Relaxed structures from a DFT study of the reaction Te (adatom) + As (top layer) → Te (top layer) + As (adatom) (an adatom's exchange into the top layer) on clean AlAs(110)

They can include metastable forms and reference structures, such as a clean host or a free molecule. Learned potentials proposed many of the starting structures, and made any amorphous part.

A slab (Al30As30H12Te), relaxed in r2SCAN+rVV10 with the first 24 atoms held:
73
Lattice="12.0183 0 0 0 11.331 0 0 0 22.5" pbc="T T F"
H 0 0.912 6
H 4.006 0.912 6
H 8.012 0.912 6
H 2.003 3.366 6.041
H 6.009 3.366 6.041
H 10.015 3.366 6.041
H 0 6.578 6
H 4.006 6.578 6
H 8.012 6.578 6
H 2.003 9.031 6.041
H 6.009 9.031 6.041
H 10.015 9.031 6.041
Al 0 0 7.29
Al 4.006 0 7.29
Al 8.012 0 7.29
As 2.003 4.249 7.29
As 6.009 4.249 7.29
As 10.015 4.249 7.29
Al 0 5.665 7.29
Al 4.006 5.665 7.29
Al 8.012 5.665 7.29
As 2.003 9.915 7.29
As 6.009 9.915 7.29
As 10.015 9.915 7.29
Al 10.017 2.746 9.236
As 0.007 1.34 9.316
As 4.006 1.33 9.332
As 8.008 1.342 9.314
Al 2.012 2.761 9.272
Al 6 2.761 9.272
As 0.011 7.026 9.309
As 4.007 7.01 9.324
As 8.002 7.025 9.309
Al 2.014 8.432 9.274
Al 5.999 8.433 9.275
Al 10.016 8.423 9.267
As 10.015 4.235 11.197
As 2.025 4.177 11.305
As 5.988 4.178 11.303
Al 0.033 5.607 11.28
Al 7.98 5.606 11.28
Al 4.006 5.65 11.347
As 2.009 9.788 11.329
As 6.006 9.791 11.327
As 10.017 9.789 11.309
Al 0.014 11.208 11.267
Al 4.006 11.231 11.315
Al 8.003 11.21 11.265
Al 10.014 2.715 13.095
As 8.013 1.344 13.2
As 12.017 1.342 13.203
As 4.004 1.351 13.303
Al 1.997 2.753 13.341
Al 6.013 2.753 13.336
As 0.009 6.997 13.328
As 8.005 7 13.328
As 4.008 7.096 13.391
Al 10.016 8.433 13.406
Al 1.969 8.538 13.502
Al 6.043 8.542 13.502
Al 0.17 5.143 14.855
Al 7.853 5.144 14.852
Al 4.012 5.181 14.863
Al 4.008 10.888 14.944
Al 8.229 11.166 15.106
Al 11.809 11.159 15.104
As 10.018 4.003 15.249
As 2.065 3.906 15.547
As 5.955 3.906 15.544
As 10.017 9.578 15.517
As 1.904 9.871 15.568
As 6.114 9.875 15.565
Te 10.013 1.702 16.572

A slab (Al30As30H12Te), relaxed in r2SCAN+rVV10 with the first 24 atoms held:
73
Lattice="12.0183 0 0 0 11.331 0 0 0 22.5" pbc="T T F"
H 0 0.912 6
H 4.006 0.912 6
H 8.012 0.912 6
H 2.003 3.366 6.041
H 6.009 3.366 6.041
H 10.015 3.366 6.041
H 0 6.578 6
H 4.006 6.578 6
H 8.012 6.578 6
H 2.003 9.031 6.041
H 6.009 9.031 6.041
H 10.015 9.031 6.041
Al 0 0 7.29
Al 4.006 0 7.29
Al 8.012 0 7.29
As 2.003 4.249 7.29
As 6.009 4.249 7.29
As 10.015 4.249 7.29
Al 0 5.665 7.29
Al 4.006 5.665 7.29
Al 8.012 5.665 7.29
As 2.003 9.915 7.29
As 6.009 9.915 7.29
As 10.015 9.915 7.29
Al 2.003 8.412 9.237
As 8.012 1.345 9.324
As 4.017 1.36 9.309
As 12.008 1.36 9.309
Al 2.003 2.759 9.268
Al 6.019 2.768 9.275
Al 10.006 2.767 9.274
As 4.011 7.006 9.315
As 8.012 6.997 9.331
As 12.013 7.006 9.315
Al 6.017 8.426 9.272
Al 10.007 8.426 9.272
As 2.003 9.9 11.2
As 2.003 4.123 11.311
As 6.013 4.124 11.329
As 10.011 4.124 11.328
Al 4.017 5.544 11.268
Al 12.007 5.544 11.267
Al 8.012 5.565 11.313
As 6.03 9.843 11.304
As 9.995 9.843 11.304
Al 4.038 11.273 11.281
Al 8.013 11.313 11.345
Al 11.987 11.273 11.281
Al 2.003 8.382 13.101
As 0.001 7.008 13.203
As 4.006 7.008 13.206
As 4.013 1.332 13.33
As 12.009 1.333 13.329
As 8.012 7.017 13.301
Al 6.004 8.418 13.338
Al 10.021 8.418 13.337
As 8.013 1.43 13.39
Al 2.002 2.769 13.41
Al 5.976 2.872 13.501
Al 10.049 2.876 13.503
Al 8.015 5.224 14.946
Al 4.168 10.808 14.858
Al 8.011 10.844 14.862
Al 11.851 10.809 14.857
Al 0.213 5.498 15.108
Al 3.801 5.487 15.104
As 1.999 9.671 15.257
As 2.004 3.913 15.522
As 6.066 9.572 15.548
As 9.955 9.571 15.548
As 5.912 4.204 15.569
As 10.119 4.209 15.571
Te 1.997 7.367 16.574

A slab (Al30As30H12Te), relaxed in r2SCAN+rVV10 with the first 24 atoms held:
73
Lattice="12.0183 0 0 0 11.331 0 0 0 22.5" pbc="T T F"
H 0 0.912 6
H 4.006 0.912 6
H 8.012 0.912 6
H 2.003 3.366 6.041
H 6.009 3.366 6.041
H 10.015 3.366 6.041
H 0 6.578 6
H 4.006 6.578 6
H 8.012 6.578 6
H 2.003 9.031 6.041
H 6.009 9.031 6.041
H 10.015 9.031 6.041
Al 0 0 7.29
Al 4.006 0 7.29
Al 8.012 0 7.29
As 2.003 4.249 7.29
As 6.009 4.249 7.29
As 10.015 4.249 7.29
Al 0 5.665 7.29
Al 4.006 5.665 7.29
Al 8.012 5.665 7.29
As 2.003 9.915 7.29
As 6.009 9.915 7.29
As 10.015 9.915 7.29
Al 2.003 2.74 9.24
As 4.012 1.341 9.321
As 8.012 1.332 9.329
As 12.012 1.341 9.321
Al 6.017 2.76 9.275
Al 10.007 2.76 9.275
As 4.012 7.026 9.302
As 8.012 7.011 9.324
As 12.012 7.026 9.302
Al 2.003 8.432 9.271
Al 6.015 8.434 9.271
Al 10.01 8.435 9.271
As 2.003 4.217 11.204
As 6.016 4.152 11.309
As 10.009 4.152 11.31
Al 4.035 5.6 11.266
Al 8.012 5.589 11.307
Al 11.989 5.6 11.267
As 2.002 9.816 11.316
As 6.007 9.807 11.324
As 10.017 9.807 11.324
Al 4.008 11.244 11.296
Al 12.016 11.246 11.298
Al 8.012 11.251 11.322
Al 2.006 2.825 13.191
As 0.007 1.392 13.292
As 4.001 1.39 13.29
As 8.012 1.384 13.319
As 0.02 6.954 13.29
As 3.984 6.954 13.288
As 8.011 7.01 13.326
Al 6.005 2.82 13.42
Al 10.019 2.822 13.422
Al 2.002 8.409 13.381
Al 5.982 8.406 13.396
Al 10.04 8.406 13.397
Al 8.012 10.838 14.84
Al 0.007 10.858 14.836
Al 3.999 10.858 14.836
Al 8.008 5.185 14.922
Al 0.052 5.228 15.024
Al 3.947 5.23 15.024
As 2.003 9.684 15.504
As 5.995 9.681 15.505
As 10.028 9.682 15.505
As 1.992 3.613 15.579
As 5.99 4.017 15.576
As 10.026 4.02 15.577
Te 2.005 6.049 16.727

A slab (Al30As30H12Te), relaxed in r2SCAN+rVV10 with the first 24 atoms held:
73
Lattice="12.0183 0 0 0 11.331 0 0 0 22.5" pbc="T T F"
H 0 0.912 6
H 4.006 0.912 6
H 8.012 0.912 6
H 2.003 3.366 6.041
H 6.009 3.366 6.041
H 10.015 3.366 6.041
H 0 6.578 6
H 4.006 6.578 6
H 8.012 6.578 6
H 2.003 9.031 6.041
H 6.009 9.031 6.041
H 10.015 9.031 6.041
Al 0 0 7.29
Al 4.006 0 7.29
Al 8.012 0 7.29
As 2.003 4.249 7.29
As 6.009 4.249 7.29
As 10.015 4.249 7.29
Al 0 5.665 7.29
Al 4.006 5.665 7.29
Al 8.012 5.665 7.29
As 2.003 9.915 7.29
As 6.009 9.915 7.29
As 10.015 9.915 7.29
As 4.013 1.351 9.314
As 8.012 1.375 9.306
As 12.011 1.351 9.314
Al 2.003 2.752 9.25
Al 6.006 2.778 9.276
Al 10.018 2.778 9.276
As 0.001 7 9.329
As 4.005 7 9.329
As 8.012 6.989 9.321
Al 2.003 8.417 9.265
Al 6.019 8.409 9.257
Al 10.005 8.409 9.257
Al 4.05 11.199 11.242
Al 11.975 11.199 11.242
As 2.003 4.137 11.305
As 6.002 4.166 11.32
As 10.022 4.166 11.32
Al 4.009 5.601 11.338
Al 8.012 5.591 11.318
Al 12.015 5.601 11.338
As 2.003 9.838 11.279
As 6.062 9.822 11.265
As 9.963 9.822 11.265
Al 8.012 11.311 11.291
Al 2.002 2.346 13.115
As 4.119 1.241 13.272
As 11.904 1.241 13.272
As 8.012 1.408 13.323
As 8.012 7.028 13.32
As 4.035 7.13 13.272
As 11.99 7.13 13.273
Al 6.001 2.847 13.424
Al 10.023 2.847 13.424
Al 2.003 8.499 13.375
Al 6.044 8.501 13.366
Al 9.98 8.501 13.366
As 2.003 4.335 14.388
Al 8.013 5.201 14.918
Al 4.026 10.774 14.872
Al 11.998 10.774 14.873
Al 8.013 10.877 14.867
Al 4.031 5.486 15.049
Al 11.995 5.487 15.049
As 6.046 9.659 15.545
As 9.978 9.659 15.545
As 5.966 4.073 15.558
As 10.059 4.073 15.558
As 2.003 9.664 15.552
Te 2.003 5.346 16.915

A slab (Al30As30H12Te), relaxed in r2SCAN+rVV10 with the first 24 atoms held:
73
Lattice="12.0183 0 0 0 11.331 0 0 0 25" pbc="T T F"
H 0 0.912 6
H 4.006 0.912 6
H 8.012 0.912 6
H 2.003 3.366 6.041
H 6.009 3.366 6.041
H 10.015 3.366 6.041
H 0 6.578 6
H 4.006 6.578 6
H 8.012 6.578 6
H 2.003 9.031 6.041
H 6.009 9.031 6.041
H 10.015 9.031 6.041
Al 0 0 7.29
Al 4.006 0 7.29
Al 8.012 0 7.29
As 2.003 4.249 7.29
As 6.009 4.249 7.29
As 10.015 4.249 7.29
Al 0 5.665 7.29
Al 4.006 5.665 7.29
Al 8.012 5.665 7.29
As 2.003 9.915 7.29
As 6.009 9.915 7.29
As 10.015 9.915 7.29
Al 10.015 2.747 9.237
As 0.004 1.34 9.315
As 4.006 1.331 9.331
As 8.007 1.34 9.315
Al 2.011 2.76 9.272
Al 6.001 2.76 9.272
As 0.01 7.026 9.309
As 4.006 7.01 9.324
As 8.002 7.026 9.309
Al 2.013 8.433 9.275
Al 5.999 8.433 9.275
Al 10.015 8.425 9.268
As 10.015 4.234 11.2
As 2.023 4.178 11.304
As 5.989 4.178 11.304
Al 0.032 5.607 11.281
Al 4.006 5.648 11.345
Al 7.98 5.607 11.281
As 2.007 9.789 11.329
As 6.005 9.789 11.329
As 10.015 9.788 11.311
Al 0.01 11.21 11.269
Al 4.006 11.231 11.313
Al 8.001 11.209 11.268
Al 10.015 2.717 13.102
As -0.001 1.343 13.206
As 8.013 1.343 13.205
As 4.006 1.351 13.301
Al 1.998 2.753 13.338
Al 6.015 2.753 13.338
As 0.007 6.997 13.33
As 8.004 6.998 13.33
As 4.006 7.095 13.39
Al 10.015 8.434 13.41
Al 1.969 8.538 13.502
Al 6.043 8.54 13.503
Al 0.163 5.142 14.859
Al 7.846 5.143 14.859
Al 4.005 5.179 14.862
Al 4.007 10.889 14.946
Al 8.222 11.161 15.108
Al 11.812 11.156 15.106
As 10.013 4.004 15.258
As 2.061 3.906 15.549
As 5.949 3.906 15.549
As 10.015 9.578 15.522
As 1.904 9.87 15.57
As 6.111 9.873 15.57
Te 10.012 1.699 16.576

A slab (Al30As30H12Te), relaxed in r2SCAN+rVV10 with the first 24 atoms held:
73
Lattice="12.0183 0 0 0 11.331 0 0 0 25" pbc="T T F"
H 0 0.912 6
H 4.006 0.912 6
H 8.012 0.912 6
H 2.003 3.366 6.041
H 6.009 3.366 6.041
H 10.015 3.366 6.041
H 0 6.578 6
H 4.006 6.578 6
H 8.012 6.578 6
H 2.003 9.031 6.041
H 6.009 9.031 6.041
H 10.015 9.031 6.041
Al 0 0 7.29
Al 4.006 0 7.29
Al 8.012 0 7.29
As 2.003 4.249 7.29
As 6.009 4.249 7.29
As 10.015 4.249 7.29
Al 0 5.665 7.29
Al 4.006 5.665 7.29
Al 8.012 5.665 7.29
As 2.003 9.915 7.29
As 6.009 9.915 7.29
As 10.015 9.915 7.29
Al 2.003 2.748 9.25
As 4.011 1.347 9.313
As 8.012 1.334 9.332
As 12.012 1.343 9.319
Al 6.014 2.761 9.274
Al 10.009 2.757 9.27
As 4.01 7.021 9.304
As 8.014 7.011 9.322
As 12.014 7.02 9.309
Al 2.004 8.43 9.268
Al 6.011 8.43 9.266
Al 10.013 8.433 9.274
As 2.01 4.194 11.235
As 6.006 4.156 11.31
As 10.012 4.173 11.302
Al 0.002 5.596 11.28
Al 4.02 5.605 11.278
Al 7.996 5.587 11.299
As 2.007 9.824 11.299
As 6.003 9.809 11.309
As 10.014 9.807 11.329
Al 0 11.242 11.291
Al 8.005 11.247 11.322
Al 4.012 11.252 11.284
As 0.045 1.377 13.284
As 4.002 1.375 13.271
As 7.986 1.385 13.331
Al 10.034 2.726 13.299
Al 2.036 2.86 13.287
As 0.028 6.978 13.283
As 3.973 6.952 13.296
As 7.999 7.044 13.297
Al 5.973 2.834 13.421
Al 2.014 8.433 13.37
Al 5.949 8.424 13.384
Al 10.052 8.424 13.415
Al 8.008 10.825 14.844
Al 0.025 10.854 14.841
Al 3.989 10.865 14.836
Al 7.77 5.288 14.914
Al 3.818 5.328 15.143
Al 0.366 5.436 15.137
As 2.009 9.67 15.509
As 5.989 9.679 15.501
As 10.032 9.692 15.519
As 1.948 3.541 15.628
As 5.876 4.027 15.589
Te 10.043 4.123 15.62
As 2.093 5.823 16.782
